Relaxed surfaces of Ga4Sb2TeGe (I-4)

Miller indices refer to the conventional cell with roughly a = 6.0 Å, c = 12.0 Å. A slab's termination, or an adsorbate's site, needn't be the most stable one. Unless it was free, the lattice is the bulk crystal's, which may come from another functional.

A (102) slab (20 Ga, 5 Ge, 10 Sb and 5 Te atoms), relaxed in r2SCAN+rVV10 with the first 8 atoms held:
40
Lattice="6.0247 0 0 0 17.0202 0 0 0 23.0912" pbc="T T F"
Ga 4.468 6.365 11.395
Sb 0 4.235 11.573
Sb 0 8.49 11.573
Ga 4.646 10.741 11.624
Ge 0 12.745 11.573
Ga 4.57 14.695 11.575
Te 0 17 11.573
Ga 4.391 2.158 11.696
Ge 0.292 17.004 6.907
Sb 0.208 8.429 7.026
Sb 0.242 12.814 7.059
Te 0.071 4.237 7.208
Ga 5.032 10.641 7.746
Ga 5.021 15.083 7.721
Ga 5 1.82 7.798
Ga 4.765 6.443 7.912
Ga 1.399 16.99 9.141
Sb 2.974 2.091 9.444
Ga 1.591 4.336 9.448
Ga 1.502 8.311 9.382
Sb 3.015 14.89 9.429
Ge 2.946 6.354 9.475
Te 2.982 10.616 9.463
Ga 1.324 12.841 9.497
Ga 1.423 12.711 13.562
Ge 2.982 2.131 13.696
Te 3.019 6.36 13.712
Sb 2.977 10.58 13.683
Sb 2.929 14.883 13.666
Ga 1.579 0.145 13.843
Ga 1.5 4.072 13.786
Ga 1.314 8.503 13.902
Ga 4.797 2.124 15.283
Ga 4.909 14.98 15.326
Ga 5.144 6.512 15.437
Ga 4.976 10.306 15.355
Te 0.103 12.712 15.937
Sb 0.187 0.046 16.131
Sb 0.186 4.198 16.097
Ge 0.341 8.496 16.215

A (110) slab (12 Ga, 3 Ge, 6 Sb and 3 Te atoms), relaxed in r2SCAN+rVV10 with the first 8 atoms held:
24
Lattice="7.367 0 0 -2.4401 6.9512 0 0 0 25.1107" pbc="T T F"
Ga 3.863 2.638 11.4
Sb 3.684 0 11.454
Ge -1.22 3.476 11.454
Ga -1.186 5.908 11.508
Ga -0.126 2.634 13.458
Sb 0 0 13.584
Te 2.463 3.476 13.584
Ga 2.4 6.198 13.711
Ge 1.492 6.839 6.858
Sb -1.065 3.295 6.997
Ga -0.593 5.812 7.611
Ga 3.99 2.196 7.652
Ga 2.305 6.139 9.097
Te 4.925 6.939 9.349
Ga -0.096 2.723 9.4
Sb 2.443 3.492 9.359
Ge 3.627 0.043 15.707
Sb 6.086 3.515 15.696
Ga -1.087 6.146 15.69
Ga 3.647 2.477 15.835
Ga 2.581 5.864 17.285
Ga 0.37 2.488 17.382
Te -2.391 6.886 17.989
Sb 2.675 3.389 18.178

A (211) slab (16 Ga, 4 Ge, 8 Sb and 4 Te atoms), relaxed in r2SCAN+rVV10 with the first 13 atoms held:
32
Lattice="7.367 0 0 -0.0234 11.2635 0 0 0 24.3072" pbc="T T F"
Ga 6.303 3.167 10.136
Te 7.344 9.652 10.426
Ga 4.754 10.384 10.862
Sb 6.124 5.629 11.084
Ga 3.694 6.616 11.428
Sb 4.904 1.606 11.741
Ga 2.376 2.351 11.909
Ge 3.66 8.847 12.398
Ga 1.376 9.601 12.765
Te 2.44 4.824 13.055
Ga 7.217 5.555 13.491
Sb 1.22 0.801 13.713
Ga 6.157 1.787 14.057
Ge 5.959 6.511 7.008
Te 5.131 3.887 7.723
Ga 4.175 7.903 7.964
Sb 4.035 10.539 8.24
Ga 2.719 4.032 8.706
Ga 1.764 0.045 9.192
Sb 2.275 6.544 9.159
Ga 7.064 7.172 9.181
Ge 1.239 2.379 9.703
Sb 0.04 8.066 14.465
Ga 4.838 8.793 14.569
Ge 5.886 4.074 14.97
Ga 3.571 4.832 15.617
Te 5.089 11.233 15.75
Ga 2.483 0.384 16.009
Ga 1.928 9.066 16.162
Ga 0.302 3.566 16.436
Sb 3.863 7.325 16.646
Sb 2.565 2.833 17.301

A (111) slab (24 Ga, 6 Ge, 12 Sb and 6 Te atoms), relaxed in r2SCAN+rVV10 with the first 19 atoms held:
48
Lattice="8.5202 0 0 -4.2601 12.7533 0 0 0 25.834" pbc="T T F"
Sb 0 7.088 10.663
Te 4.26 7.088 10.663
Ga 4.134 2.262 11.155
Ga 0.126 2.226 11.257
Ge 2.13 3.544 11.667
Sb 6.39 3.544 11.667
Ga 2.184 11.263 12.009
Ga -2.184 11.178 12.247
Sb 0 0 12.671
Te 4.26 0 12.671
Ga -0.126 7.928 13.163
Ga 4.386 7.891 13.265
Ge -2.13 9.209 13.675
Sb 2.13 9.209 13.675
Ga 2.184 4.175 14.016
Ga 6.336 4.09 14.254
Te 0 5.665 14.679
Sb 4.26 5.665 14.679
Ga -0.126 0.839 15.171
Ga -2.154 12.637 7.196
Ge 6.33 5.472 7.393
Sb 2.185 5.27 7.483
Ga 4.469 3.931 7.732
Ga -0.182 4.12 7.72
Te 0.063 1.508 8.602
Sb 4.082 1.461 8.589
Ga 6.32 0.195 8.77
Sb -2.08 10.902 9.511
Ga 0.061 9.437 9.6
Ga 4.261 9.509 9.634
Ge 2.14 10.661 9.561
Ga 6.454 5.57 9.878
Ga 2.062 5.471 10.123
Ga 4.424 0.633 15.401
Sb 2.17 2.06 15.595
Ge 6.374 2.084 15.639
Ga -2.046 9.914 16.029
Ga 2.08 10.05 16.234
Te 4.305 11.43 16.76
Sb -0.049 11.381 17.032
Ge 2.192 7.732 17.069
Ga 4.371 6.615 17.207
Ga -0.018 6.6 17.303
Ga 6.532 3.344 17.68
Ga 2.021 3.455 17.768
Sb -2.105 8.066 17.955
Te 4.292 4.356 18.773
Sb -0.02 4.477 19

A (305) slab (28 Ga, 7 Ge, 14 Sb and 7 Te atoms), relaxed in r2SCAN+rVV10 with the first 21 atoms held:
56
Lattice="6.0247 0 0 -3.0124 23.4943 0 0 0 24.7578" pbc="T T F"
Ga 1.557 12.724 10.508
Ge 3.012 10.782 10.682
Ga 1.634 8.79 10.915
Ga 1.455 4.412 11.083
Sb 3.012 6.544 11.067
Sb 3.012 2.306 11.453
Ga 1.379 0.25 11.764
Te 0 21.563 11.838
Ga -1.455 19.268 12.049
Ge 0 17.326 12.223
Ga -1.379 15.334 12.456
Ga 4.468 10.956 12.624
Sb 0 13.088 12.609
Sb 0 8.85 12.994
Ga 4.391 6.794 13.305
Te 0 4.613 13.379
Ga 4.57 2.317 13.591
Ge 0 0.375 13.765
Ga 1.634 21.878 13.997
Sb 3.012 19.632 14.15
Ga 1.455 17.5 14.165
Te 3.189 2.022 7.148
Ge 0.304 21.203 7.195
Sb 0.25 17.017 7.722
Ga -0.931 23.18 7.919
Ga 2.435 4.574 7.977
Sb 0.275 12.63 8.131
Ga -0.983 19.352 8.183
Te 0.018 8.389 8.615
Ga -0.953 14.889 8.609
Ge 0.154 4.251 9.013
Ga 4.546 6.053 8.994
Ga -1.198 10.682 9.103
Ga 4.732 2.275 9.319
Ga 1.437 21.36 9.401
Sb -3.003 23.489 9.53
Sb 3.02 19.282 9.901
Ga 1.327 17.243 10.149
Te 3.002 15.036 10.316
Sb 2.975 15.35 14.522
Te 2.997 11.117 14.936
Ga 1.313 13.288 14.929
Ga 1.44 8.862 15.224
Ge 2.832 6.88 15.262
Ga 1.854 0.47 15.451
Ga 1.418 4.875 15.63
Sb 3.224 2.889 15.802
Ga -1.026 19.835 15.8
Ga -1.056 15.13 16.22
Sb 0.33 21.98 16.369
Te 0.145 17.601 16.564
Ga -0.9 11.281 16.665
Ga 4.667 6.844 16.802
Ge 0.329 13.374 17.233
Sb 5.41 4.349 17.39
Sb 0.092 8.974 17.522

A (231) slab (28 Ga, 7 Ge, 14 Sb and 7 Te atoms), relaxed in r2SCAN+rVV10 with the first 22 atoms held:
56
Lattice="7.367 0 0 -2.4167 17.8926 0 0 0 26.4259" pbc="T T F"
Sb 4.927 8.78 11.011
Ga 1.233 17.039 11.123
Sb -1.197 16.038 11.424
Te 2.463 5.404 11.838
Ga 5.053 6.252 11.76
Ga -1.376 13.489 12.105
Ge 3.707 12.663 12.252
Ga 2.527 2.73 12.364
Sb 0 2.029 12.666
Ga 3.673 10.288 12.778
Sb 1.243 9.287 13.079
Ga -2.29 17.393 13.415
Te 2.487 16.546 13.493
Ga 1.064 6.738 13.76
Ge 6.147 5.911 13.907
Ga 2.551 13.871 14.019
Sb 0.023 13.17 14.321
Ga 6.113 3.536 14.434
Sb 3.684 2.536 14.735
Te 4.927 9.794 15.148
Ga 0.15 10.642 15.071
Ga 1.087 17.879 15.415
Ge -1.575 15.096 6.926
Sb 3.459 11.623 7.922
Ga 0.553 15.321 7.904
Ga -1.696 12.999 8.309
Te -0.073 1.222 8.438
Ge 1.121 7.968 8.474
Ga -2.199 16.498 8.977
Ga 3.164 9.2 9.065
Ga 1.953 2.955 9.182
Ga 1.114 5.561 9.403
Sb 2.623 15.549 9.446
Sb 5.888 4.965 9.606
Ga 2.626 12.927 10.077
Te 0.024 12.054 10.208
Ga 5.915 2.476 10.424
Ge 3.647 1.56 10.511
Ga 0.196 9.165 10.534
Ge -1.177 16.999 15.567
Ga 5.132 7.149 15.83
Sb 2.453 6.489 16.085
Ga -1.207 14.644 16.135
Ga 2.082 3.931 16.19
Sb 3.772 13.565 16.407
Ga 7.038 0.375 16.864
Te -0.225 3.054 17.006
Ge 1.456 10.3 17.157
Ga 3.759 11.019 17.191
Ga 0.821 8.015 17.491
Ga 2.199 15.144 17.71
Sb 2.249 17.737 17.86
Sb 5.843 7.474 18.443
Ga -0.171 11.476 18.417
Te -0.099 14.151 18.598
Sb 5.111 10.166 19.306

A (305) slab (28 Ga, 7 Ge, 14 Sb and 7 Te atoms), relaxed in r2SCAN+rVV10 with the first 21 atoms held:
56
Lattice="6.0247 0 0 -3.0124 23.4943 0 0 0 24.699" pbc="T T F"
Ga 1.379 13.338 10.534
Te 3.012 11.157 10.608
Ga 1.557 8.861 10.819
Ge 3.012 6.919 10.993
Ga 1.634 4.928 11.226
Ga 1.455 0.55 11.394
Sb 3.012 2.682 11.378
Sb 0 21.938 11.764
Te 0 17.701 12.149
Ga -1.634 19.882 12.075
Ga -1.455 15.405 12.36
Ge 0 13.463 12.534
Ga -1.379 11.472 12.767
Ga 4.468 7.094 12.935
Sb 0 9.226 12.92
Sb 0 4.988 13.305
Ga 4.391 2.931 13.616
Te 0 0.75 13.69
Ga 1.557 21.949 13.902
Ge 3.012 20.007 14.076
Ga 1.634 18.016 14.308
Sb 3.066 2.49 7.064
Te 0.074 21.575 7.437
Ge 0.281 17.302 7.517
Ga 1.85 0.429 7.971
Sb 0.301 13.154 8.086
Ga -0.992 19.246 8.237
Sb 0.278 8.77 8.45
Ga -0.974 15.452 8.521
Ga -0.918 11.036 8.919
Te 0.172 4.615 8.967
Ga 4.57 2.411 9.168
Ga 4.848 6.826 9.44
Ge -0.053 0.428 9.48
Ga 1.614 21.896 9.624
Ga 1.42 17.483 9.718
Sb 2.98 19.633 9.842
Sb 3.02 15.407 10.22
Sb 2.952 15.733 14.438
Ga 1.403 13.586 14.53
Sb 2.981 11.485 14.845
Ga 1.302 9.447 15.236
Te 3.022 7.269 15.27
Ga 2.024 0.745 15.43
Ga 1.414 5.009 15.513
Ge 2.878 3.016 15.565
Ga -1.187 20.071 15.644
Ga -1.098 16.006 16.077
Sb 0.279 22.178 16.287
Ga -1.052 11.402 16.537
Sb 0.266 18.116 16.645
Te 0.11 13.812 16.921
Ga -0.907 7.697 16.964
Ga 4.322 3.957 17.212
Ge 0.361 9.694 17.563
Sb 0.261 5.461 17.887

A (132) slab (24 Ga, 6 Ge, 12 Sb and 6 Te atoms), relaxed in r2SCAN+rVV10 with the first 16 atoms held:
48
Lattice="7.367 0 0 2.4869 16.3056 0 0 0 23.952" pbc="T T F"
Ga 1.21 7.164 10.772
Ga 7.454 10.955 10.862
Ga 2.59 3.01 11.032
Ga 5.991 15.197 10.972
Te 7.367 2.226 11.364
Sb 6.147 6.302 11.364
Sb 4.927 10.379 11.364
Ge 3.707 14.455 11.364
Ga 3.673 12.353 12.588
Ga 2.551 16.145 12.678
Ga 5.967 4.081 12.788
Ga 5.053 8.199 12.848
Ge 3.684 3.339 13.18
Te 2.463 7.415 13.18
Sb 8.61 11.492 13.18
Sb 7.39 15.568 13.18
Ge 5.824 4.04 7.32
Sb 3.419 12.136 7.492
Sb 9.624 16.223 7.467
Te 4.799 8.117 7.619
Ga 7.747 5.376 7.852
Ga 5.353 13.778 7.88
Ga 7.411 7.898 8.015
Ga 4.771 16.212 7.962
Ga 6.283 2.081 8.746
Ga 4.974 5.746 8.951
Ga 3.619 10.024 9.075
Ga 2.618 14.146 9.147
Ge 8.676 9.314 9.541
Sb 3.841 1.166 9.609
Sb 2.445 5.177 9.557
Te 7.404 13.325 9.602
Ga 3.872 1.264 14.469
Ga 2.634 5.107 14.621
Ga 8.673 9.291 14.678
Ga 7.624 13.463 14.747
Ge 6.361 8.55 14.939
Sb 1.434 0.317 14.958
Sb 7.325 4.501 15.086
Te 4.848 12.553 15.131
Ga 7.098 2.017 15.862
Ga 5.715 6.456 15.929
Ga 4.655 9.943 15.872
Ga 3.036 14.374 16.01
Te 5.083 0.737 16.886
Sb 3.366 6.176 17.005
Sb 2.542 8.979 17.032
Ge 8.206 14.275 17.086

A (112) slab (12 Ga, 3 Ge, 6 Sb and 3 Te atoms), relaxed in r2SCAN+rVV10 with the first 8 atoms held:
24
Lattice="7.367 0 0 0 8.5202 0 0 0 22.2746" pbc="T T F"
Ga 1.186 2.076 10.616
Ga 5.03 4.386 10.817
Ga 1.04 6.444 10.822
Ga 4.967 8.394 10.906
Sb 2.44 0 11.659
Sb 6.124 2.13 11.659
Te 2.44 4.26 11.659
Ge 6.124 6.39 11.659
Ga 3.64 6.353 6.257
Ga 0.093 0.004 7.827
Ga 3.606 2.178 7.834
Ga 0.002 4.153 7.8
Ge 1.216 2.104 8.095
Sb 4.815 4.429 8.08
Sb 1.419 6.321 8.096
Te 4.842 8.395 8.079
Ga 5.958 6.108 14.122
Ga 5.959 2.004 14.319
Ge 3.474 1.813 14.412
Ga 2.236 3.995 14.417
Ga 2.31 8.176 14.472
Te 7.136 8.294 15.24
Sb 7.162 4.095 15.402
Sb 3.596 6.073 15.352

A (312) slab (24 Ga, 6 Ge, 12 Sb and 6 Te atoms), relaxed in r2SCAN+rVV10 with the first 16 atoms held:
48
Lattice="7.367 0 0 -2.4869 16.3056 0 0 0 23.908" pbc="T T F"
Sb 4.904 0.737 10.772
Sb 6.124 4.814 10.772
Te -0.023 8.89 10.772
Ge 1.197 12.966 10.772
Ga 2.376 1.446 11.058
Ga 3.694 5.732 11.271
Ga 4.754 9.542 11.32
Ga -1.087 13.652 11.256
Te 2.44 3.701 12.588
Ge 3.66 7.777 12.588
Sb 4.88 11.853 12.588
Sb -1.267 15.93 12.588
Ga 2.353 12.562 12.874
Ga 6.157 0.542 13.087
Ga -0.15 4.352 13.136
Ga 1.376 8.463 13.072
Ge 6.068 6.337 6.818
Sb 0.281 11.744 6.907
Sb 1.095 14.532 6.928
Te 5.118 3.67 7.09
Ga 4.199 7.488 7.886
Ga 5.346 11.784 8.048
Ga -0.821 15.912 8.015
Ga 2.71 3.653 8.132
Ge 1.229 1.862 8.876
Sb 3.684 9.93 8.867
Sb 2.281 6.062 9.003
Te 4.733 14.176 8.976
Ga -0.327 6.662 9.158
Ga 6.248 2.592 9.358
Ga 1.185 10.99 9.369
Ga 2.06 14.767 9.442
Ge 6.052 2.621 14.395
Sb -0.049 6.66 14.374
Sb 1.075 10.801 14.363
Te 2.438 14.804 14.369
Ga 4.786 7.377 14.773
Ga 3.749 3.245 15.019
Ga -1.394 11.798 15.036
Ga -0.114 15.483 15.058
Ga 0.066 1.356 15.937
Ga 2.501 9.338 15.991
Ga 1.932 6.906 16.087
Ga 4.592 15.167 16.137
Te 5.054 9.606 16.355
Sb 2.606 1.413 16.505
Sb 3.99 5.459 16.492
Ge -0.953 13.641 16.585

A (121) slab (16 Ga, 4 Ge, 8 Sb and 4 Te atoms), relaxed in r2SCAN+rVV10 with the first 13 atoms held:
32
Lattice="7.367 0 0 0.0234 11.2635 0 0 0 24.4058" pbc="T T F"
Ga 5.053 7.267 10.492
Te 2.463 6.44 10.693
Ga 3.65 0.145 10.906
Sb 1.243 10.463 11.35
Ga 2.527 3.872 11.606
Sb 7.367 3.223 12.008
Ga 1.064 8.041 12.398
Ge 6.147 7.246 12.665
Ga 0.126 0.832 13.121
Te 4.904 0.005 13.322
Ga 6.113 4.974 13.535
Sb 3.684 4.028 13.979
Ga 4.991 8.701 14.235
Ge 0.935 8.941 6.969
Ga 2.852 10.156 7.787
Te 7.228 1.624 7.952
Ga 2.471 1.358 8.313
Sb 5.893 5.67 8.522
Ga 0.763 7.05 8.497
Ga 0.035 10.338 8.882
Sb 4.896 9.65 9.404
Ga 6.056 3.306 9.695
Ge 3.76 2.476 10.038
Sb 2.376 8.119 14.732
Ga 3.722 1.593 15.112
Ge 1.427 0.835 15.239
Ga 2.034 5.589 15.214
Ga 0.764 9.895 15.864
Te 7.099 4.805 16.153
Ga 7.118 2.124 16.312
Sb 5.775 9.408 16.794
Sb 5.03 0.933 17.333
